Relaxed structures from a DFT study of the recoil ejection of Cl from the surface of Si(100)-(2×1), with one OH and one H on each dimer, and every OH on the same side of the row, then modified (OH replaced by Cl: 3.4 per nm²)

They can include metastable forms, forms that only their symmetry keeps from distorting, and reference structures, such as a clean host or a free molecule. Many lattices were held, and may come from another functional. Learned potentials proposed many of the starting structures, and made any amorphous part.

A slab (4 Cl, 20 H and 56 Si atoms), relaxed in r2SCAN with the first 32 atoms held:
80
Lattice="10.8715 0 0 0 10.8715 0 0 0 24.9" pbc="T T F"
H 0.806 0.806 2.005
H 6.239 0.804 2
H 1.912 1.912 2.005
H 7.35 1.914 2
H 3.524 3.524 2.005
H 8.957 3.522 2
H 4.63 4.63 2.005
H 10.068 4.632 2
H 0.804 6.239 2
H 6.242 6.242 2.005
H 7.348 7.348 2.005
H 1.914 7.35 2
H 3.522 8.957 2
H 8.959 8.959 2.005
H 4.632 10.068 2
H 10.066 10.066 2.005
Si 0 0 2.928
Si 5.436 0 2.928
Si 2.718 2.718 2.928
Si 8.154 2.718 2.928
Si 0 5.436 2.928
Si 5.436 5.436 2.928
Si 2.718 8.154 2.928
Si 8.154 8.154 2.928
Si 4.077 1.359 4.287
Si 9.513 1.359 4.287
Si 1.359 4.077 4.287
Si 6.795 4.077 4.287
Si 4.077 6.795 4.287
Si 9.513 6.795 4.287
Si 1.359 9.513 4.287
Si 6.795 9.513 4.287
Si 8.132 0.021 5.643
Si 5.457 2.697 5.643
Si 10.848 2.742 5.644
Si 8.177 5.412 5.644
Si 2.696 5.457 5.643
Si 0.021 8.132 5.643
Si 5.412 8.178 5.644
Si 2.742 10.848 5.644
Si 1.359 1.359 6.917
Si 4.077 4.077 6.923
Si 6.795 6.795 6.917
Si 9.513 9.513 6.923
Si 6.795 1.359 7.077
Si 9.513 4.077 7.087
Si 1.359 6.795 7.077
Si 4.077 9.513 7.087
Si 0.004 0.004 8.239
Si 2.714 2.715 8.239
Si 5.439 5.439 8.239
Si 8.15 8.15 8.239
Si 5.44 0.004 8.481
Si 8.149 2.714 8.481
Si 0.004 5.44 8.481
Si 2.714 8.149 8.481
Si 9.574 1.278 9.726
Si 4.015 1.44 9.726
Si 1.44 4.015 9.726
Si 6.714 4.139 9.727
Si 4.139 6.714 9.726
Si 9.451 6.876 9.726
Si 6.875 9.451 9.726
Si 1.278 9.574 9.726
Si 2.214 0.504 10.916
Si 0.504 2.214 10.916
Si 7.649 5.94 10.917
Si 5.939 7.65 10.917
Si 4.928 3.226 10.967
Si 3.225 4.928 10.967
Si 10.364 8.661 10.967
Si 8.661 10.364 10.967
H 5.316 2.838 12.352
H 2.838 5.316 12.351
H 10.751 8.273 12.352
H 8.273 10.752 12.351
Cl 2.704 0.015 12.867
Cl 0.014 2.704 12.868
Cl 8.138 5.452 12.868
Cl 5.45 8.14 12.868
